Relaxed structures from a DFT study of atomic N adsorbed on Rh(111) precovered with 9.9 O per nm²

They can include metastable forms and reference structures, such as a clean host or a free molecule. Learned potentials proposed many of the starting structures, and made any amorphous part.

A slab (NO10Rh64), relaxed in rev-vdW-DF2 with the first 32 atoms held:
75
Lattice="10.7803 0 0 -5.3901 9.336 0 0 0 20" pbc="T T F"
Rh 0 1.556 6
Rh 2.695 1.556 6
Rh 5.39 1.556 6
Rh 8.085 1.556 6
Rh -1.347 3.89 6
Rh 1.347 3.89 6
Rh 4.043 3.89 6
Rh 6.738 3.89 6
Rh -2.695 6.224 6
Rh 0 6.224 6
Rh 2.695 6.224 6
Rh 5.39 6.224 6
Rh -4.043 8.558 6
Rh -1.348 8.558 6
Rh 1.348 8.558 6
Rh 4.043 8.558 6
Rh 1.347 0.778 8.2
Rh 4.043 0.778 8.2
Rh 6.738 0.778 8.2
Rh 9.433 0.778 8.2
Rh 0 3.112 8.2
Rh 2.695 3.112 8.2
Rh 5.39 3.112 8.2
Rh 8.085 3.112 8.2
Rh -1.347 5.446 8.2
Rh 1.347 5.446 8.2
Rh 4.043 5.446 8.2
Rh 6.738 5.446 8.2
Rh -2.695 7.78 8.2
Rh 0 7.78 8.2
Rh 2.695 7.78 8.2
Rh 5.39 7.78 8.2
Rh 8.087 0.007 10.328
Rh 0.008 0.01 10.378
Rh 2.697 0.009 10.359
Rh 5.389 0.001 10.37
Rh 1.359 2.34 10.395
Rh 4.039 2.334 10.404
Rh 6.733 2.33 10.357
Rh 9.431 2.319 10.4
Rh -2.687 4.662 10.379
Rh 0.004 4.663 10.352
Rh 2.688 4.657 10.351
Rh 5.387 4.654 10.37
Rh -4.04 7.006 10.379
Rh -1.342 7.001 10.391
Rh 1.355 6.994 10.375
Rh 4.041 6.996 10.38
Rh -0.042 1.55 12.618
Rh 5.426 1.58 12.618
Rh 6.729 3.843 12.614
Rh -1.345 3.859 12.612
Rh 0.017 6.28 12.648
Rh 2.683 6.256 12.613
Rh 5.373 6.265 12.622
Rh 1.338 8.537 12.564
Rh 4.066 8.547 12.564
Rh -4.093 8.551 12.64
Rh 8.068 1.56 12.654
Rh 4.052 3.922 12.656
Rh -2.724 6.211 12.661
Rh -1.294 8.562 12.652
Rh 2.695 1.524 12.872
Rh 1.329 3.905 12.994
N 2.707 9.218 13.665
O -1.341 5.434 13.811
O 6.689 5.403 13.838
O -2.692 7.796 13.829
O 1.196 0.703 13.904
O 4.21 0.731 13.91
O 6.71 2.358 13.928
O -0.173 3.01 13.933
O 4.046 5.541 13.85
O 1.351 5.656 13.94
O 2.837 3.132 13.972

A slab (NO10Rh64), relaxed in rev-vdW-DF2 with the first 32 atoms held:
75
Lattice="10.7803 0 0 -5.3901 9.336 0 0 0 20" pbc="T T F"
Rh 0 1.556 6
Rh 2.695 1.556 6
Rh 5.39 1.556 6
Rh 8.085 1.556 6
Rh -1.347 3.89 6
Rh 1.347 3.89 6
Rh 4.043 3.89 6
Rh 6.738 3.89 6
Rh -2.695 6.224 6
Rh 0 6.224 6
Rh 2.695 6.224 6
Rh 5.39 6.224 6
Rh -4.043 8.558 6
Rh -1.348 8.558 6
Rh 1.348 8.558 6
Rh 4.043 8.558 6
Rh 1.347 0.778 8.2
Rh 4.043 0.778 8.2
Rh 6.738 0.778 8.2
Rh 9.433 0.778 8.2
Rh 0 3.112 8.2
Rh 2.695 3.112 8.2
Rh 5.39 3.112 8.2
Rh 8.085 3.112 8.2
Rh -1.347 5.446 8.2
Rh 1.347 5.446 8.2
Rh 4.043 5.446 8.2
Rh 6.738 5.446 8.2
Rh -2.695 7.78 8.2
Rh 0 7.78 8.2
Rh 2.695 7.78 8.2
Rh 5.39 7.78 8.2
Rh 0.016 0.006 10.369
Rh 2.684 0.006 10.379
Rh 1.35 2.317 10.369
Rh 4.052 2.329 10.36
Rh 6.748 2.334 10.39
Rh 9.419 2.342 10.37
Rh -2.69 4.659 10.39
Rh 0.018 4.667 10.364
Rh 2.695 4.662 10.374
Rh 5.38 4.674 10.378
Rh -4.033 6.996 10.36
Rh -1.338 7.007 10.386
Rh 1.338 7.008 10.358
Rh 4.048 7.005 10.374
Rh 0 9.325 10.386
Rh 2.705 9.321 10.364
Rh 0.019 1.545 12.628
Rh 8.084 1.583 12.638
Rh -1.371 3.878 12.638
Rh 1.351 3.906 12.588
Rh 6.769 3.872 12.611
Rh 0.021 6.226 12.648
Rh 2.736 6.201 12.563
Rh 1.356 8.539 12.648
Rh 4.031 8.547 12.588
Rh -1.355 8.562 12.601
Rh 2.636 1.566 12.679
Rh 5.364 1.552 12.75
Rh 4.018 3.937 12.661
Rh -2.705 6.249 12.75
Rh 5.337 6.222 12.661
Rh -4.081 8.604 12.679
N 1.451 6.943 13.696
O 9.432 0.774 13.834
O 0.002 3.115 13.834
O 3.984 0.735 13.868
O 6.782 0.742 13.884
O 2.653 3.183 13.874
O 5.405 3.185 13.857
O -1.294 5.425 13.884
O 6.683 5.397 13.857
O 5.308 7.781 13.875
O -2.687 7.852 13.868

A slab (NO10Rh64), relaxed in rev-vdW-DF2 with the first 32 atoms held:
75
Lattice="10.7803 0 0 -5.3901 9.336 0 0 0 20" pbc="T T F"
Rh 0 1.556 6
Rh 2.695 1.556 6
Rh 5.39 1.556 6
Rh 8.085 1.556 6
Rh -1.347 3.89 6
Rh 1.347 3.89 6
Rh 4.043 3.89 6
Rh 6.738 3.89 6
Rh -2.695 6.224 6
Rh 0 6.224 6
Rh 2.695 6.224 6
Rh 5.39 6.224 6
Rh -4.043 8.558 6
Rh -1.348 8.558 6
Rh 1.348 8.558 6
Rh 4.043 8.558 6
Rh 1.347 0.778 8.2
Rh 4.043 0.778 8.2
Rh 6.738 0.778 8.2
Rh 9.433 0.778 8.2
Rh 0 3.112 8.2
Rh 2.695 3.112 8.2
Rh 5.39 3.112 8.2
Rh 8.085 3.112 8.2
Rh -1.347 5.446 8.2
Rh 1.347 5.446 8.2
Rh 4.043 5.446 8.2
Rh 6.738 5.446 8.2
Rh -2.695 7.78 8.2
Rh 0 7.78 8.2
Rh 2.695 7.78 8.2
Rh 5.39 7.78 8.2
Rh -0.025 4.653 10.333
Rh 8.094 0.004 10.381
Rh 1.328 2.334 10.354
Rh 4.045 2.33 10.37
Rh 6.744 2.337 10.374
Rh 9.438 2.32 10.4
Rh 2.693 4.67 10.366
Rh 5.398 4.675 10.381
Rh 8.076 4.674 10.4
Rh -1.356 6.981 10.352
Rh 1.354 6.99 10.369
Rh 4.05 7.008 10.373
Rh 6.726 7.007 10.393
Rh -2.699 9.332 10.358
Rh 0.004 9.33 10.37
Rh 5.39 9.32 10.392
Rh 2.695 1.602 12.542
Rh -1.314 8.547 12.54
Rh 5.28 1.502 12.597
Rh 0.044 1.589 12.626
Rh 1.359 3.885 12.564
Rh 3.956 3.857 12.611
Rh -0.002 6.247 12.562
Rh 2.655 6.208 12.573
Rh -2.65 6.261 12.631
Rh 1.267 8.515 12.612
Rh -1.316 3.914 12.656
Rh 8.051 1.551 12.781
Rh 6.711 3.871 12.78
Rh 5.37 6.21 12.82
Rh 4.016 8.556 12.822
Rh -3.97 8.611 12.88
N 0.095 4.733 13.683
O 6.566 0.698 13.858
O 9.503 0.861 13.892
O 1.472 0.99 13.916
O 5.226 3.016 13.857
O 8.163 3.162 13.914
O 3.876 5.357 13.868
O 6.841 5.471 13.892
O 2.528 7.691 13.866
O -2.457 7.795 13.914
O 5.394 7.785 13.973

A slab (NO10Rh64), relaxed in rev-vdW-DF2 with the first 32 atoms held:
75
Lattice="10.7803 0 0 -5.3901 9.336 0 0 0 20" pbc="T T F"
Rh 0 1.556 6
Rh 2.695 1.556 6
Rh 5.39 1.556 6
Rh 8.085 1.556 6
Rh -1.347 3.89 6
Rh 1.347 3.89 6
Rh 4.043 3.89 6
Rh 6.738 3.89 6
Rh -2.695 6.224 6
Rh 0 6.224 6
Rh 2.695 6.224 6
Rh 5.39 6.224 6
Rh -4.043 8.558 6
Rh -1.348 8.558 6
Rh 1.348 8.558 6
Rh 4.043 8.558 6
Rh 1.347 0.778 8.2
Rh 4.043 0.778 8.2
Rh 6.738 0.778 8.2
Rh 9.433 0.778 8.2
Rh 0 3.112 8.2
Rh 2.695 3.112 8.2
Rh 5.39 3.112 8.2
Rh 8.085 3.112 8.2
Rh -1.347 5.446 8.2
Rh 1.347 5.446 8.2
Rh 4.043 5.446 8.2
Rh 6.738 5.446 8.2
Rh -2.695 7.78 8.2
Rh 0 7.78 8.2
Rh 2.695 7.78 8.2
Rh 5.39 7.78 8.2
Rh 5.389 4.667 10.338
Rh 2.679 9.327 10.335
Rh 0 0.001 10.374
Rh 5.394 0.005 10.389
Rh -1.34 2.329 10.376
Rh 1.36 2.343 10.37
Rh 4.031 2.34 10.378
Rh 6.738 2.324 10.38
Rh -2.69 4.665 10.388
Rh -0.002 4.68 10.358
Rh 2.694 4.652 10.379
Rh -4.043 7.003 10.39
Rh -1.346 7.001 10.391
Rh 1.357 6.995 10.391
Rh 4.037 7.001 10.382
Rh -2.688 9.332 10.358
Rh -0.022 1.549 12.568
Rh 5.405 1.579 12.597
Rh 8.091 1.591 12.571
Rh -1.373 3.836 12.642
Rh 2.717 6.24 12.595
Rh -4.107 8.572 12.636
Rh 1.399 8.595 12.646
Rh 4.069 8.556 12.572
Rh 2.673 1.603 12.673
Rh 1.365 3.851 12.676
Rh 4.019 3.885 12.698
Rh 6.749 3.856 12.662
Rh -2.709 6.226 12.676
Rh 5.356 6.263 12.662
Rh 0.03 6.218 12.773
Rh -1.346 8.595 12.772
N 8.199 0.075 13.681
O 6.706 5.438 13.844
O 1.263 0.781 13.853
O 4.068 0.879 13.87
O -0.047 3.041 13.86
O 5.43 3.072 13.877
O -1.391 5.374 13.861
O 1.445 5.426 13.866
O 4.021 5.513 13.877
O -2.789 7.79 13.861
O 0.108 7.85 13.905

A slab (O10Rh64), relaxed in rev-vdW-DF2 with the first 32 atoms held:
74
Lattice="10.7803 0 0 -5.3901 9.336 0 0 0 20" pbc="T T F"
Rh 0 1.556 6
Rh 2.695 1.556 6
Rh 5.39 1.556 6
Rh 8.085 1.556 6
Rh -1.347 3.89 6
Rh 1.347 3.89 6
Rh 4.043 3.89 6
Rh 6.738 3.89 6
Rh -2.695 6.224 6
Rh 0 6.224 6
Rh 2.695 6.224 6
Rh 5.39 6.224 6
Rh -4.043 8.558 6
Rh -1.348 8.558 6
Rh 1.348 8.558 6
Rh 4.043 8.558 6
Rh 1.347 0.778 8.2
Rh 4.043 0.778 8.2
Rh 6.738 0.778 8.2
Rh 9.433 0.778 8.2
Rh 0 3.112 8.2
Rh 2.695 3.112 8.2
Rh 5.39 3.112 8.2
Rh 8.085 3.112 8.2
Rh -1.347 5.446 8.2
Rh 1.347 5.446 8.2
Rh 4.043 5.446 8.2
Rh 6.738 5.446 8.2
Rh -2.695 7.78 8.2
Rh 0 7.78 8.2
Rh 2.695 7.78 8.2
Rh 5.39 7.78 8.2
Rh 8.086 0.009 10.349
Rh 6.73 2.34 10.343
Rh 0.015 0.005 10.378
Rh 2.698 0.01 10.357
Rh 5.377 0 10.368
Rh -1.339 2.334 10.382
Rh 1.362 2.341 10.404
Rh 4.043 2.336 10.413
Rh -2.689 4.663 10.377
Rh 0.006 4.662 10.352
Rh 2.692 4.659 10.363
Rh 5.39 4.654 10.375
Rh -4.041 7.005 10.376
Rh -1.341 7.002 10.386
Rh 1.349 6.995 10.37
Rh 4.048 6.995 10.379
Rh 8.071 1.522 12.547
Rh 1.389 8.555 12.496
Rh 4.006 8.592 12.517
Rh -0.078 1.526 12.647
Rh 5.469 1.558 12.63
Rh 6.732 3.806 12.64
Rh -1.349 3.865 12.601
Rh 0.018 6.293 12.629
Rh 2.693 6.309 12.643
Rh 5.374 6.269 12.609
Rh -4.101 8.548 12.626
Rh -1.291 8.562 12.642
Rh 4.056 3.929 12.667
Rh -2.722 6.209 12.664
Rh 2.708 1.533 12.845
Rh 1.332 3.903 12.938
O -1.333 5.441 13.804
O 6.686 5.391 13.827
O -2.7 7.8 13.82
O 1.204 0.7 13.893
O 4.219 0.73 13.901
O 6.854 2.253 13.923
O -0.174 3.018 13.919
O 4.049 5.562 13.855
O 1.346 5.658 13.921
O 2.824 3.138 13.957
